Relaxed structures: Pm-3n Cr3Si(100) on I4/mmm Ca2ZnN2(001)

5 cells of Cr3Si(100) on 8 of Ca2ZnN2(001), with [02-1] along [1-10]; the film is strained by +0.9% and +0.9% in the plane and −0.3% along its normal. The learned potential PET-MAD placed the film on the substrate, for up to three pairs of terminations. DFT then relaxed up to 6 Å on each side of the interface, with the rest of the substrate held and the rest of the film rigid, and the same atoms of each slab alone.

The interface (64 Ca, 90 Cr, 64 N, 30 Si and 32 Zn atoms), relaxed in r2SCAN+rVV10:
280
Lattice="7.1265 7.1265 0 -7.1265 7.1265 0 0 0 50.4" pbc="T T F"
Ca 0.001 0.001 6.731
Ca -3.562 3.565 6.731
Ca 0.001 3.565 6.731
Ca 3.565 3.565 6.731
Ca -3.562 7.128 6.731
Ca 0.001 7.128 6.731
Ca 3.565 7.128 6.731
Ca 0.001 10.691 6.731
N -1.784 1.784 6.973
N 1.78 1.784 6.973
N -5.347 5.347 6.973
N -1.784 5.347 6.973
N 1.78 5.347 6.973
N 5.343 5.347 6.973
N -1.784 8.911 6.973
N 1.78 8.911 6.973
Zn -1.78 1.784 8.8
Zn 1.783 1.784 8.8
Zn -5.344 5.347 8.8
Zn -1.78 5.347 8.8
Zn 1.783 5.347 8.8
Zn 5.346 5.347 8.8
Zn -1.78 8.91 8.8
Zn 1.783 8.91 8.8
N -1.779 1.78 10.62
N -5.343 5.343 10.62
N -1.779 5.343 10.62
N 1.784 5.343 10.62
N -5.343 8.906 10.62
N -1.779 8.906 10.62
N 1.784 8.906 10.62
N -1.779 12.469 10.62
Ca 0 -0.001 10.822
Ca -3.563 3.562 10.822
Ca 0 3.562 10.822
Ca 3.564 3.562 10.822
Ca -3.563 7.126 10.822
Ca 0 7.126 10.822
Ca 3.564 7.126 10.822
Ca 0 10.689 10.822
Ca -1.782 1.782 12.989
Ca 1.782 1.782 12.989
Ca -5.345 5.345 12.989
Ca -1.782 5.345 12.989
Ca 1.782 5.345 12.989
Ca 5.345 5.345 12.989
Ca -1.782 8.908 12.989
Ca 1.782 8.908 12.989
N 0 0 13.202
N -3.563 3.563 13.202
N 0 3.563 13.202
N 3.563 3.563 13.202
N -3.563 7.127 13.202
N 0 7.127 13.202
N 3.563 7.127 13.202
N 0 10.69 13.202
Zn 0 0 15.028
Zn -3.563 3.563 15.028
Zn 0 3.563 15.028
Zn 3.563 3.563 15.028
Zn -3.563 7.127 15.028
Zn 0 7.127 15.028
Zn 3.563 7.127 15.028
Zn 0 10.69 15.028
N 0 0 16.854
N -3.563 3.563 16.854
N 0 3.563 16.854
N 3.563 3.563 16.854
N -3.563 7.127 16.854
N 0 7.127 16.854
N 3.563 7.127 16.854
N 0 10.69 16.854
Ca -1.782 1.782 17.067
Ca 1.782 1.782 17.067
Ca -5.345 5.345 17.067
Ca -1.782 5.345 17.067
Ca 1.782 5.345 17.067
Ca 5.345 5.345 17.067
Ca -1.782 8.908 17.067
Ca 1.782 8.908 17.067
Ca 0 0 19.254
Ca -3.563 3.563 19.254
Ca 0 3.563 19.254
Ca 3.563 3.563 19.254
Ca -3.563 7.127 19.254
Ca 0 7.127 19.254
Ca 3.563 7.127 19.254
Ca 0 10.69 19.254
N -1.782 1.782 19.466
N 1.782 1.782 19.466
N -5.345 5.345 19.466
N -1.782 5.345 19.466
N 1.782 5.345 19.466
N 5.345 5.345 19.466
N -1.782 8.908 19.466
N 1.782 8.908 19.466
Zn -1.782 1.782 21.293
Zn 1.782 1.782 21.293
Zn -5.345 5.345 21.293
Zn -1.782 5.345 21.293
Zn 1.782 5.345 21.293
Zn 5.345 5.345 21.293
Zn -1.782 8.908 21.293
Zn 1.782 8.908 21.293
N -1.782 1.782 23.119
N 1.782 1.782 23.119
N -5.345 5.345 23.119
N -1.782 5.345 23.119
N 1.782 5.345 23.119
N 5.345 5.345 23.119
N -1.782 8.908 23.119
N 1.782 8.908 23.119
Ca 0 0 23.332
Ca -3.563 3.563 23.332
Ca 0 3.563 23.332
Ca 3.563 3.563 23.332
Ca -3.563 7.127 23.332
Ca 0 7.127 23.332
Ca 3.563 7.127 23.332
Ca 0 10.69 23.332
Ca -1.773 5.328 25.533
Ca 1.774 5.337 25.467
Ca 5.341 5.356 25.493
Ca -5.302 8.902 25.514
Ca -1.789 8.891 25.538
Ca 1.79 8.908 25.533
Ca 5.314 8.904 25.52
N 3.567 3.576 25.604
Ca -5.326 5.351 25.562
N 0.005 7.114 25.637
N 3.563 7.111 25.608
N 0.002 14.243 25.744
N 0.009 3.559 25.76
N -3.541 7.163 25.836
N 3.573 10.634 25.831
N 0.003 10.698 25.879
Zn 3.599 3.675 27.402
Zn 0.003 7.04 27.446
Zn 3.453 7.031 27.398
Zn 0.017 3.449 27.564
Zn -7.029 7.157 27.551
Zn -3.684 3.899 27.679
Zn -3.541 6.713 27.665
Zn 0.054 10.875 27.69
N -0.043 7.042 29.245
N 3.423 7.07 29.185
N -3.463 10.76 29.19
N 0.085 0.087 29.405
N -0.005 3.397 29.416
Ca 5.039 8.742 29.409
Ca -4.95 9.021 29.458
Ca -1.68 8.968 29.477
N -3.361 7.182 29.649
N -0.07 10.845 29.586
Ca 5.091 5.451 29.728
Ca 1.619 8.671 29.65
N 3.4 10.476 29.7
Ca -1.568 5.303 29.795
Ca -5.257 5.401 29.829
Ca 1.858 5.394 29.965
Cr 0.163 0.634 31.095
Cr 0 2.715 31.084
Cr -3.122 7.296 31.408
Cr -0.308 10.94 31.392
Cr 3.348 10.227 31.452
Si 2.657 7.981 32.501
Si -1.765 9.211 32.526
Si -3.191 5.108 32.567
Cr 5.149 8.22 32.601
Cr -1.431 3.371 32.731
Si 1.193 3.763 32.725
Cr 3.689 3.94 32.686
Cr -5.041 6.805 32.693
Cr 0.092 7.484 32.685
Cr -4.306 8.996 32.655
Cr 0.786 9.58 32.706
Cr 1.515 11.749 32.729
Si -0.352 13.369 32.707
Cr -0.718 5.397 32.783
Cr 4.312 6.152 32.762
Cr 0.371 1.484 33.606
Cr 1.865 5.856 33.573
Cr -2.487 7.175 33.721
Cr -1.042 11.332 33.681
Cr 3.27 10.05 33.78
Si -1.713 2.178 34.846
Cr 3.618 7.556 34.84
Si -4.61 7.893 34.843
Cr 1.497 8.25 34.841
Cr -0.667 8.94 34.831
Cr -2.806 9.652 34.824
Cr 2.179 3.247 34.875
Cr 0.032 3.987 34.89
Cr -2.111 4.697 34.878
Si 3.936 5.031 34.861
Cr -4.233 5.391 34.865
Si -0.282 6.472 34.879
Cr 5.735 6.809 34.869
Si 1.094 10.729 34.877
Cr 0.756 13.216 34.886
Cr 0.399 1.476 35.907
Cr 1.836 5.762 35.909
Cr -1.051 11.447 35.946
Cr -2.449 7.173 35.95
Cr 3.257 10.028 35.97
Cr -1.383 3.258 37.077
Si 1.111 3.611 37.075
Cr 3.606 3.967 37.075
Si -3.165 5.037 37.075
Cr -0.67 5.392 37.075
Cr 4.318 6.108 37.077
Cr -4.946 6.817 37.075
Cr 0.042 7.534 37.077
Si 2.537 7.887 37.075
Cr 5.031 8.243 37.075
Cr -4.234 8.959 37.077
Si -1.739 9.313 37.075
Cr 0.756 9.668 37.075
Cr 1.468 11.809 37.077
Si -0.314 13.589 37.075
Cr 0.398 1.474 38.187
Cr 1.823 5.75 38.187
Cr -2.453 7.176 38.187
Cr 3.249 10.026 38.187
Cr -1.027 11.451 38.187
Si -1.739 2.188 39.285
Cr 2.193 3.252 39.286
Cr 0.028 3.974 39.286
Cr -2.083 4.677 39.286
Si 3.962 5.039 39.285
Cr -4.247 5.399 39.286
Si -0.314 6.464 39.285
Cr 5.73 6.824 39.286
Cr 3.618 7.528 39.286
Si -4.59 7.889 39.285
Cr 1.454 8.25 39.286
Cr -0.658 8.953 39.286
Cr -2.822 9.675 39.286
Si 1.111 10.74 39.285
Cr 0.768 13.229 39.286
Cr 0.398 1.474 40.439
Cr 1.823 5.75 40.439
Cr -2.453 7.175 40.439
Cr 3.248 10.026 40.439
Cr -1.028 11.451 40.439
Cr -1.391 3.236 41.496
Si 1.11 3.614 41.46
Cr 3.612 3.991 41.496
Si -3.166 5.039 41.46
Cr -0.664 5.416 41.496
Cr 4.311 6.086 41.496
Cr -4.94 6.842 41.496
Cr 0.035 7.511 41.496
Si 2.535 7.89 41.46
Cr 5.037 8.267 41.496
Cr -4.241 8.937 41.496
Si -1.741 9.315 41.46
Cr 0.761 9.692 41.496
Cr 1.46 11.787 41.496
Si -0.315 13.591 41.46
Cr 0.399 1.477 42.769
Cr 1.824 5.753 42.769
Cr -2.452 7.178 42.769
Cr 3.25 10.029 42.769
Cr -1.026 11.454 42.769
Cr 2.26 3.227 43.534
Cr -0.039 3.996 43.537
Cr -2.016 4.652 43.534
Cr -4.315 5.421 43.537
Cr 5.662 6.846 43.537
Cr 3.685 7.502 43.534
Cr 1.386 8.271 43.537
Cr -0.591 8.928 43.534
Cr -2.89 9.697 43.537
Cr 0.835 13.204 43.534
Si -1.741 2.188 43.763
Si 3.96 5.039 43.763
Si -0.316 6.464 43.763
Si -4.592 7.889 43.763
Si 1.109 10.74 43.763

The strained slab of Pm-3n Cr3Si(100) alone (90 Cr and 30 Si atoms), relaxed in r2SCAN+rVV10:
120
Lattice="7.1265 7.1265 0 -7.1265 7.1265 0 0 0 25.6" pbc="T T F"
Cr 0.436 1.379 6.756
Cr 1.911 5.638 6.76
Cr -2.318 7.048 6.757
Cr 3.37 9.905 6.761
Cr -0.92 11.332 6.759
Si 1.206 3.497 7.588
Si -3.073 4.925 7.588
Si 2.628 7.774 7.588
Si -1.65 9.201 7.587
Si -0.218 13.475 7.587
Cr -1.289 3.141 7.758
Cr 3.694 3.851 7.767
Cr -0.579 5.28 7.766
Cr 4.416 5.998 7.766
Cr -4.856 6.701 7.763
Cr 0.137 7.416 7.761
Cr 5.118 8.129 7.768
Cr -4.136 8.847 7.769
Cr 0.844 9.556 7.764
Cr 1.565 11.69 7.767
Cr 0.492 1.359 8.785
Cr 1.92 5.634 8.789
Cr -2.36 7.062 8.786
Cr 3.343 9.91 8.79
Cr -0.934 11.338 8.786
Si -1.643 2.073 9.946
Cr 2.261 3.145 9.899
Cr 0.149 3.851 9.901
Cr -2.015 4.571 9.9
Si 4.056 4.922 9.944
Cr -4.126 5.275 9.899
Si -0.221 6.351 9.946
Cr 5.85 6.7 9.9
Cr 3.686 7.421 9.9
Si -4.498 7.773 9.943
Cr 1.575 8.126 9.9
Cr -0.59 8.848 9.899
Cr -2.702 9.55 9.899
Si 1.203 10.625 9.946
Cr 0.835 13.123 9.898
Cr 0.494 1.359 11.079
Cr 1.918 5.634 11.079
Cr -2.361 7.062 11.079
Cr 3.343 9.911 11.079
Cr -0.935 11.337 11.08
Cr -1.29 3.143 12.152
Si 1.205 3.497 12.15
Cr 3.7 3.852 12.15
Si -3.071 4.922 12.15
Cr -0.576 5.277 12.15
Cr 4.412 5.994 12.152
Cr -4.852 6.703 12.15
Cr 0.136 7.419 12.152
Si 2.63 7.773 12.15
Cr 5.125 8.128 12.15
Cr -4.14 8.844 12.152
Si -1.646 9.198 12.15
Cr 0.849 9.553 12.15
Cr 1.561 11.695 12.152
Si -0.22 13.474 12.15
Cr 0.492 1.36 13.262
Cr 1.917 5.636 13.262
Cr -2.359 7.061 13.262
Cr 3.342 9.912 13.262
Cr -0.934 11.337 13.262
Si -1.646 2.074 14.361
Cr 2.286 3.137 14.361
Cr 0.122 3.859 14.361
Cr -1.989 4.563 14.361
Si 4.055 4.924 14.361
Cr -4.154 5.285 14.361
Si -0.221 6.349 14.361
Cr 5.823 6.71 14.361
Cr 3.712 7.413 14.361
Si -4.497 7.775 14.361
Cr 1.547 8.135 14.361
Cr -0.564 8.839 14.361
Cr -2.729 9.56 14.361
Si 1.205 10.625 14.361
Cr 0.861 13.114 14.361
Cr 0.491 1.359 15.514
Cr 1.916 5.635 15.514
Cr -2.36 7.061 15.514
Cr 3.342 9.911 15.514
Cr -0.934 11.337 15.514
Si 1.204 3.499 16.535
Si -3.072 4.925 16.535
Si 2.629 7.775 16.535
Si -1.647 9.2 16.535
Si -0.222 13.476 16.535
Cr -1.297 3.121 16.571
Cr 3.706 3.876 16.571
Cr -0.57 5.302 16.571
Cr 4.404 5.972 16.571
Cr -4.846 6.727 16.571
Cr 0.128 7.397 16.571
Cr 5.131 8.152 16.571
Cr -4.148 8.822 16.571
Cr 0.855 9.578 16.571
Cr 1.554 11.673 16.571
Cr 0.492 1.363 17.844
Cr 1.918 5.639 17.844
Cr -2.358 7.064 17.844
Cr 3.343 9.915 17.844
Cr -0.933 11.34 17.844
Cr 2.353 3.112 18.609
Cr 0.054 3.881 18.612
Cr -1.923 4.537 18.609
Cr -4.222 5.306 18.612
Cr 5.755 6.732 18.612
Cr 3.779 7.388 18.609
Cr 1.48 8.157 18.612
Cr -0.497 8.813 18.609
Cr -2.796 9.582 18.612
Cr 0.928 13.089 18.609
Si -1.648 2.074 18.838
Si 4.054 4.924 18.838
Si -0.222 6.349 18.838
Si -4.498 7.775 18.838
Si 1.203 10.625 18.838

The interface (64 Ca, 90 Cr, 64 N, 30 Si and 32 Zn atoms), relaxed in r2SCAN+rVV10:
280
Lattice="7.1265 7.1265 0 -7.1265 7.1265 0 0 0 50.4" pbc="T T F"
Ca 0.001 0.001 6.515
Ca -3.562 3.565 6.515
Ca 0.001 3.565 6.515
Ca 3.565 3.565 6.515
Ca -3.562 7.128 6.515
Ca 0.001 7.128 6.515
Ca 3.565 7.128 6.515
Ca 0.001 10.691 6.515
N -1.784 1.784 6.757
N 1.78 1.784 6.757
N -5.347 5.347 6.757
N -1.784 5.347 6.757
N 1.78 5.347 6.757
N 5.343 5.347 6.757
N -1.784 8.911 6.757
N 1.78 8.911 6.757
Zn -1.78 1.784 8.584
Zn 1.783 1.784 8.584
Zn -5.344 5.347 8.584
Zn -1.78 5.347 8.584
Zn 1.783 5.347 8.584
Zn 5.346 5.347 8.584
Zn -1.78 8.91 8.584
Zn 1.783 8.91 8.584
N -1.779 1.78 10.403
N -5.343 5.343 10.403
N -1.779 5.343 10.403
N 1.784 5.343 10.403
N -5.343 8.906 10.403
N -1.779 8.906 10.403
N 1.784 8.906 10.403
N -1.779 12.469 10.403
Ca 0 -0.001 10.606
Ca -3.563 3.562 10.606
Ca 0 3.562 10.606
Ca 3.564 3.562 10.606
Ca -3.563 7.126 10.606
Ca 0 7.126 10.606
Ca 3.564 7.126 10.606
Ca 0 10.689 10.606
Ca -1.782 1.782 12.772
Ca 1.782 1.782 12.772
Ca -5.345 5.345 12.772
Ca -1.782 5.345 12.772
Ca 1.782 5.345 12.772
Ca 5.345 5.345 12.772
Ca -1.782 8.908 12.772
Ca 1.782 8.908 12.772
N 0 0 12.985
N -3.563 3.563 12.985
N 0 3.563 12.985
N 3.563 3.563 12.985
N -3.563 7.127 12.985
N 0 7.127 12.985
N 3.563 7.127 12.985
N 0 10.69 12.985
Zn 0 0 14.811
Zn -3.563 3.563 14.811
Zn 0 3.563 14.811
Zn 3.563 3.563 14.811
Zn -3.563 7.127 14.811
Zn 0 7.127 14.811
Zn 3.563 7.127 14.811
Zn 0 10.69 14.811
N 0 0 16.638
N -3.563 3.563 16.638
N 0 3.563 16.638
N 3.563 3.563 16.638
N -3.563 7.127 16.638
N 0 7.127 16.638
N 3.563 7.127 16.638
N 0 10.69 16.638
Ca -1.782 1.782 16.85
Ca 1.782 1.782 16.85
Ca -5.345 5.345 16.85
Ca -1.782 5.345 16.85
Ca 1.782 5.345 16.85
Ca 5.345 5.345 16.85
Ca -1.782 8.908 16.85
Ca 1.782 8.908 16.85
Ca 0 0 19.037
Ca -3.563 3.563 19.037
Ca 0 3.563 19.037
Ca 3.563 3.563 19.037
Ca -3.563 7.127 19.037
Ca 0 7.127 19.037
Ca 3.563 7.127 19.037
Ca 0 10.69 19.037
N -1.782 1.782 19.25
N 1.782 1.782 19.25
N -5.345 5.345 19.25
N -1.782 5.345 19.25
N 1.782 5.345 19.25
N 5.345 5.345 19.25
N -1.782 8.908 19.25
N 1.782 8.908 19.25
Zn -1.782 1.782 21.076
Zn 1.782 1.782 21.076
Zn -5.345 5.345 21.076
Zn -1.782 5.345 21.076
Zn 1.782 5.345 21.076
Zn 5.345 5.345 21.076
Zn -1.782 8.908 21.076
Zn 1.782 8.908 21.076
N -1.782 1.782 22.903
N 1.782 1.782 22.903
N -5.345 5.345 22.903
N -1.782 5.345 22.903
N 1.782 5.345 22.903
N 5.345 5.345 22.903
N -1.782 8.908 22.903
N 1.782 8.908 22.903
Ca 0 0 23.115
Ca -3.563 3.563 23.115
Ca 0 3.563 23.115
Ca 3.563 3.563 23.115
Ca -3.563 7.127 23.115
Ca 0 7.127 23.115
Ca 3.563 7.127 23.115
Ca 0 10.69 23.115
Ca 1.736 1.791 25.304
Ca -5.298 5.336 25.304
Ca -1.794 5.36 25.268
Ca 1.779 5.356 25.302
Ca 1.785 8.897 25.301
Ca 5.358 8.893 25.267
N 0.007 3.576 25.384
Ca 5.341 5.355 25.382
N 0.002 7.141 25.426
N 3.562 7.112 25.426
Ca -1.777 8.898 25.382
N 3.557 10.677 25.384
N -0.006 0.028 25.507
N -3.556 7.098 25.507
N 3.565 3.573 25.842
N 0 10.68 25.842
Zn 0.035 3.559 27.175
Zn -0.023 7.143 27.233
Zn 3.59 7.111 27.233
Zn 3.532 10.694 27.175
Zn -3.785 7.505 27.307
Zn 0.225 13.878 27.307
Zn -3.469 10.53 27.689
Zn -0.091 10.846 27.688
N 0.053 3.539 28.96
N -0.055 7.111 29.028
N 3.625 7.143 29.028
N 3.518 10.715 28.96
Ca -1.569 5.171 29.375
Ca 5.14 9.083 29.374
Ca 1.784 5.485 29.468
Ca 1.785 8.769 29.469
Ca 1.43 1.886 29.595
Ca -4.988 5.24 29.594
N -0.202 10.566 29.674
N -3.354 10.816 29.676
Ca 5.537 5.858 29.756
Ca -1.968 8.396 29.756
N -0.417 0.714 30.814
N -3.14 6.415 30.812
Cr -0.406 10.435 31.393
Cr -3.149 10.947 31.395
Si 3.828 6.361 32.147
Si -0.257 7.897 32.146
Si -1.777 3.564 32.206
Cr -4.284 6.782 32.157
Cr -6.396 7.472 32.16
Cr 0.036 5.337 32.328
Cr -1.967 6.049 32.258
Cr 5.539 8.207 32.256
Cr 3.534 8.922 32.327
Si -4.611 9.213 32.265
Si 1.056 12.168 32.266
Cr 2.127 4.56 32.392
Cr 1.443 9.695 32.393
Cr 0.365 2.862 33.208
Cr -3.919 4.27 33.209
Cr 1.785 7.128 33.167
Cr -2.439 8.54 33.153
Cr -1.116 12.843 33.152
Si -1.775 10.691 34.138
Si -0.344 0.705 34.332
Si -3.209 6.424 34.332
Cr -2.13 2.485 34.422
Cr 2.879 3.224 34.395
Cr -1.422 4.644 34.421
Cr 3.569 5.333 34.384
Cr -5.694 6.073 34.426
Cr -0.705 6.773 34.399
Cr 4.279 7.482 34.398
Cr -4.985 8.182 34.426
Cr 0.005 8.92 34.383
Cr 0.698 11.033 34.395
Si 1.057 5.008 34.471
Si 2.517 9.247 34.471
Cr 0.367 2.839 35.421
Cr -3.917 4.288 35.422
Cr 1.788 7.127 35.438
Cr -2.477 8.57 35.377
Cr -1.073 12.811 35.377
Si -1.775 3.565 36.605
Cr 2.157 4.629 36.609
Cr 0.003 5.345 36.634
Cr -2.145 6.065 36.591
Si 3.933 6.41 36.594
Cr -4.262 6.765 36.59
Cr -6.415 7.491 36.591
Si -0.357 7.846 36.594
Cr 5.721 8.19 36.59
Cr 3.574 8.911 36.635
Si -4.615 9.266 36.6
Cr 1.419 9.626 36.608
Cr -0.735 10.35 36.569
Cr -2.815 11.032 36.568
Si 1.065 12.116 36.601
Cr 0.36 2.851 37.713
Cr -3.916 4.276 37.713
Cr 1.785 7.127 37.713
Cr -2.491 8.552 37.713
Cr -1.065 12.828 37.713
Si -0.351 0.715 38.825
Cr -2.132 2.495 38.825
Cr 2.855 3.211 38.826
Cr -1.421 4.637 38.826
Si 1.074 4.991 38.825
Cr 3.569 5.346 38.825
Cr -5.696 6.062 38.826
Si -3.202 6.416 38.825
Cr -0.707 6.771 38.825
Cr 4.281 7.487 38.826
Cr -4.983 8.197 38.825
Cr 0.005 8.913 38.826
Si 2.499 9.267 38.825
Si -1.777 10.692 38.825
Cr 0.718 11.047 38.825
Cr 0.364 2.851 39.879
Cr -3.912 4.276 39.879
Cr 1.789 7.127 39.879
Cr -2.487 8.552 39.879
Cr -1.062 12.828 39.879
Si -1.775 3.566 41.009
Cr 2.143 4.635 41.041
Cr -2.133 6.061 41.041
Si 3.927 6.417 41.009
Cr -6.409 7.486 41.041
Si -0.349 7.842 41.009
Cr 3.568 8.911 41.041
Si -4.625 9.268 41.009
Cr -0.708 10.337 41.041
Si 1.076 12.118 41.009
Cr 0.008 5.347 41.052
Cr -4.267 6.772 41.052
Cr 5.71 8.197 41.052
Cr 1.434 9.623 41.052
Cr -2.842 11.048 41.052
Cr 0.366 2.851 42.212
Cr -3.91 4.276 42.212
Cr 1.791 7.127 42.212
Cr -2.485 8.552 42.212
Cr -1.059 12.828 42.212
Cr -2.09 2.567 43.221
Cr 2.851 3.126 43.224
Cr -1.425 4.551 43.224
Cr 3.611 5.417 43.221
Cr -5.701 5.976 43.224
Cr -0.664 6.843 43.221
Cr 4.276 7.402 43.224
Cr -4.94 8.268 43.221
Cr 0 8.827 43.224
Cr 0.761 11.119 43.221
Si -0.333 0.71 43.305
Si 1.092 4.986 43.305
Si -3.184 6.411 43.305
Si 2.517 9.262 43.305
Si -1.759 10.687 43.305
Cr 0.207 2.903 44.214
Cr -4.069 4.329 44.214
Cr 1.633 7.179 44.214
Cr -2.643 8.604 44.214
Cr -1.218 12.88 44.214

The strained slab of Pm-3n Cr3Si(100) alone (90 Cr and 30 Si atoms), relaxed in r2SCAN+rVV10:
120
Lattice="7.1265 7.1265 0 -7.1265 7.1265 0 0 0 25.6" pbc="T T F"
Si -1.771 3.565 6.717
Si 3.93 6.415 6.717
Si -0.346 7.84 6.717
Si -4.622 9.266 6.717
Si 1.079 12.116 6.717
Cr 2.189 4.616 6.958
Cr -0.034 5.365 6.96
Cr -2.087 6.042 6.958
Cr -4.31 6.79 6.96
Cr -6.363 7.467 6.958
Cr 5.667 8.215 6.96
Cr 3.614 8.892 6.958
Cr 1.391 9.641 6.96
Cr -0.662 10.317 6.958
Cr -2.885 11.066 6.96
Cr 0.366 2.852 7.752
Cr -3.91 4.277 7.752
Cr 1.791 7.128 7.752
Cr -2.485 8.553 7.752
Cr -1.059 12.829 7.752
Si -0.347 0.714 9.042
Cr -2.124 2.505 9.016
Cr 2.855 3.2 9.015
Cr -1.421 4.625 9.015
Si 1.079 4.99 9.042
Cr 3.577 5.356 9.016
Cr -5.696 6.051 9.015
Si -3.197 6.415 9.042
Cr -0.699 6.781 9.016
Cr 4.281 7.476 9.015
Cr -4.975 8.207 9.016
Cr 0.005 8.901 9.015
Si 2.504 9.266 9.042
Si -1.772 10.691 9.042
Cr 0.726 11.057 9.016
Cr 0.366 2.852 10.045
Cr -3.91 4.277 10.045
Cr 1.791 7.128 10.045
Cr -2.485 8.553 10.045
Cr -1.059 12.829 10.045
Si -1.771 3.565 11.218
Cr 2.145 4.638 11.243
Cr 0.015 5.342 11.242
Cr -2.131 6.064 11.243
Si 3.93 6.416 11.218
Cr -4.26 6.767 11.242
Cr -6.407 7.489 11.243
Si -0.346 7.841 11.218
Cr 5.717 8.193 11.242
Cr 3.57 8.914 11.243
Si -4.621 9.267 11.218
Cr 1.441 9.618 11.242
Cr -0.706 10.339 11.243
Cr -2.835 11.043 11.242
Si 1.08 12.117 11.218
Cr 0.364 2.851 12.343
Cr -3.912 4.277 12.343
Cr 1.79 7.127 12.343
Cr -2.486 8.553 12.343
Cr -1.061 12.828 12.343
Si -0.347 0.715 13.455
Cr -2.128 2.496 13.455
Cr 2.86 3.212 13.456
Cr -1.416 4.637 13.456
Si 1.078 4.991 13.455
Cr 3.573 5.346 13.455
Cr -5.692 6.062 13.456
Si -3.198 6.416 13.455
Cr -0.703 6.772 13.455
Cr 4.285 7.488 13.456
Cr -4.979 8.197 13.455
Cr 0.009 8.913 13.456
Si 2.503 9.267 13.455
Si -1.773 10.692 13.455
Cr 0.722 11.047 13.455
Cr 0.368 2.851 14.509
Cr -3.908 4.277 14.509
Cr 1.793 7.127 14.509
Cr -2.483 8.553 14.509
Cr -1.057 12.828 14.509
Si -1.77 3.567 15.639
Si 3.931 6.418 15.639
Si -0.345 7.843 15.639
Si -4.621 9.268 15.639
Si 1.08 12.119 15.639
Cr 2.147 4.636 15.671
Cr 0.013 5.347 15.682
Cr -2.128 6.061 15.671
Cr -4.263 6.773 15.682
Cr -6.404 7.486 15.671
Cr 5.714 8.198 15.682
Cr 3.573 8.912 15.671
Cr 1.438 9.623 15.682
Cr -0.703 10.337 15.671
Cr -2.838 11.049 15.682
Cr 0.37 2.851 16.843
Cr -3.906 4.277 16.843
Cr 1.795 7.127 16.843
Cr -2.48 8.553 16.843
Cr -1.055 12.828 16.843
Si -0.329 0.711 17.935
Cr -2.085 2.567 17.852
Cr 2.855 3.126 17.854
Cr -1.421 4.551 17.854
Si 1.096 4.986 17.935
Cr 3.616 5.418 17.852
Cr -5.697 5.977 17.854
Si -3.18 6.412 17.935
Cr -0.66 6.843 17.852
Cr 4.28 7.402 17.854
Cr -4.936 8.268 17.852
Cr 0.005 8.827 17.854
Si 2.522 9.262 17.935
Si -1.755 10.688 17.935
Cr 0.765 11.119 17.852
Cr 0.212 2.904 18.844
Cr -4.064 4.329 18.844
Cr 1.637 7.179 18.844
Cr -2.639 8.605 18.844
Cr -1.214 12.881 18.844
